Relaxed structures: Sn(100) on Zr-ended Zr2SnC(0001) (211 MAX structure)

The metal film is strained to fit the substrate, and the learned potential PET-MAD placed it. DFT then relaxed the substrate's upper half and the film's two nearest planes, with the rest of the film rigid.

The strained film alone (48 Sn atoms), relaxed in r2SCAN+rVV10:
48
Lattice="-8.4138 2.9146 0 -3.3655 -11.6585 0 0 0 35.2716" pbc="T T F"
Sn -9.483 -5.114 19.735
Sn -7.783 0.713 19.751
Sn -10.394 -8.011 20.546
Sn -8.739 -2.198 20.544
Sn -3.848 -7.2 20.763
Sn -2.159 -1.373 20.776
Sn -4.842 -10.069 20.919
Sn -6.814 -6.164 20.893
Sn -3.176 -4.239 20.917
Sn -5.09 -0.35 20.901
Sn -7.647 -9.096 20.979
Sn -5.976 -3.257 20.974
Sn -9.676 -4.917 22.7
Sn -7.991 0.901 22.701
Sn -10.628 -7.797 23.559
Sn -8.941 -1.962 23.551
Sn -5.035 -9.752 23.832
Sn -3.992 -6.906 23.786
Sn -3.349 -3.928 23.84
Sn -2.285 -1.083 23.795
Sn -7.875 -8.821 23.887
Sn -6.974 -5.927 23.866
Sn -6.2 -2.997 23.884
Sn -5.27 -0.1 23.866
Sn -4.934 -9.906 26.802
Sn -7.738 -8.935 26.802
Sn -10.543 -7.963 26.802
Sn -3.391 -7.235 26.802
Sn -6.196 -6.263 26.802
Sn -9.001 -5.291 26.802
Sn -3.251 -4.077 26.802
Sn -6.056 -3.106 26.802
Sn -8.86 -2.134 26.802
Sn -1.709 -1.405 26.802
Sn -4.513 -0.434 26.802
Sn -7.318 0.538 26.802
Sn -5.635 -9.664 29.735
Sn -8.44 -8.692 29.735
Sn -11.244 -7.72 29.735
Sn -2.69 -7.478 29.735
Sn -5.495 -6.506 29.735
Sn -8.3 -5.534 29.735
Sn -3.952 -3.834 29.735
Sn -6.757 -2.863 29.735
Sn -9.561 -1.891 29.735
Sn -1.007 -1.648 29.735
Sn -3.812 -0.677 29.735
Sn -6.617 0.295 29.735

The substrate's slab alone (22 C, 22 Sn and 44 Zr atoms), relaxed in r2SCAN+rVV10:
88
Lattice="-8.4138 2.9146 0 -3.3655 -11.6585 0 0 0 35.2716" pbc="T T F"
Sn -6.731 -9.714 5.5
Sn -3.366 -9.714 5.5
Sn -8.414 -6.799 5.5
Sn -5.049 -6.799 5.5
Sn -10.097 -3.885 5.5
Sn -6.731 -3.885 5.5
Sn -3.366 -3.885 5.5
Sn -8.414 -0.97 5.5
Sn -5.049 -0.97 5.5
Sn -1.683 -0.97 5.5
Sn -6.731 1.945 5.5
Zr -5.048 -10.687 8.073
Zr -10.096 -7.773 8.073
Zr -6.731 -7.773 8.073
Zr -3.365 -7.773 8.073
Zr -8.414 -4.858 8.073
Zr -5.048 -4.858 8.073
Zr -1.683 -4.858 8.073
Zr -6.731 -1.943 8.073
Zr -3.365 -1.943 8.073
Zr -8.414 0.971 8.073
Zr -5.048 0.971 8.073
C -8.414 -8.744 9.316
C -5.048 -8.744 9.316
C -10.097 -5.829 9.316
C -6.731 -5.829 9.316
C -3.366 -5.829 9.316
C -8.414 -2.914 9.316
C -5.048 -2.914 9.316
C -1.683 -2.914 9.316
C -6.731 0 9.316
C -3.366 0 9.316
C 0 0 9.316
Zr -6.731 -9.715 10.563
Zr -3.365 -9.715 10.563
Zr -8.414 -6.801 10.563
Zr -5.048 -6.801 10.563
Zr -10.096 -3.886 10.563
Zr -6.731 -3.886 10.563
Zr -3.365 -3.886 10.563
Zr -8.414 -0.971 10.563
Zr -5.048 -0.971 10.563
Zr -1.683 -0.971 10.563
Zr -6.731 1.943 10.563
Sn -5.048 -10.687 12.969
Sn -10.096 -7.772 12.969
Sn -6.731 -7.772 12.969
Sn -3.365 -7.772 12.969
Sn -8.414 -4.858 12.969
Sn -5.048 -4.858 12.969
Sn -1.683 -4.858 12.969
Sn -6.731 -1.943 12.969
Sn -3.365 -1.943 12.969
Sn -8.414 0.972 12.969
Sn -5.048 0.972 12.969
Zr -6.732 -9.72 15.391
Zr -3.367 -9.72 15.391
Zr -8.415 -6.805 15.391
Zr -5.05 -6.805 15.391
Zr -10.098 -3.89 15.391
Zr -6.732 -3.89 15.391
Zr -3.367 -3.89 15.391
Zr -8.415 -0.976 15.391
Zr -5.05 -0.976 15.391
Zr -1.684 -0.976 15.391
Zr -6.732 1.939 15.391
C -8.415 -8.748 16.645
C -5.05 -8.748 16.645
C -10.098 -5.834 16.645
C -6.732 -5.834 16.645
C -3.367 -5.834 16.645
C -8.415 -2.919 16.645
C -5.05 -2.919 16.645
C -1.684 -2.919 16.645
C -6.732 -0.004 16.645
C -3.367 -0.004 16.645
C -0.001 -0.004 16.645
Zr -5.05 -10.691 17.868
Zr -10.098 -7.777 17.868
Zr -6.733 -7.777 17.868
Zr -3.367 -7.777 17.868
Zr -8.415 -4.862 17.868
Zr -5.05 -4.862 17.868
Zr -1.684 -4.862 17.868
Zr -6.733 -1.947 17.868
Zr -3.367 -1.947 17.868
Zr -8.415 0.967 17.868
Zr -5.05 0.967 17.868

The strained film alone (48 Sn atoms), relaxed in r2SCAN+rVV10:
48
Lattice="-8.4138 2.9146 0 -3.3655 -11.6585 0 0 0 35.2716" pbc="T T F"
Sn -4.272 -10.063 20.189
Sn -7.076 -9.091 20.189
Sn -9.881 -8.12 20.189
Sn -3.414 -7.16 20.199
Sn -6.219 -6.189 20.199
Sn -9.023 -5.217 20.199
Sn -2.589 -4.234 20.189
Sn -5.394 -3.262 20.189
Sn -8.198 -2.291 20.189
Sn -1.731 -1.331 20.199
Sn -4.536 -0.359 20.199
Sn -7.34 0.612 20.199
Sn -5.453 -9.653 23.015
Sn -8.258 -8.682 23.015
Sn -11.062 -7.71 23.015
Sn -4.959 -6.621 23.013
Sn -7.763 -5.65 23.013
Sn -10.568 -4.678 23.013
Sn -3.771 -3.824 23.015
Sn -6.575 -2.852 23.015
Sn -9.38 -1.881 23.015
Sn -3.276 -0.792 23.013
Sn -6.081 0.18 23.013
Sn -8.885 1.151 23.013
Sn -4.592 -9.957 26.02
Sn -7.396 -8.986 26.02
Sn -10.201 -8.014 26.02
Sn -3.049 -7.286 26.02
Sn -5.854 -6.314 26.02
Sn -8.658 -5.342 26.02
Sn -2.909 -4.128 26.02
Sn -5.713 -3.156 26.02
Sn -8.518 -2.185 26.02
Sn -1.366 -1.456 26.02
Sn -4.171 -0.485 26.02
Sn -6.975 0.487 26.02
Sn -5.293 -9.714 28.954
Sn -8.097 -8.743 28.954
Sn -10.902 -7.771 28.954
Sn -2.348 -7.528 28.954
Sn -5.152 -6.557 28.954
Sn -7.957 -5.585 28.954
Sn -3.61 -3.885 28.954
Sn -6.415 -2.914 28.954
Sn -9.219 -1.942 28.954
Sn -0.665 -1.699 28.954
Sn -3.47 -0.728 28.954
Sn -6.274 0.244 28.954
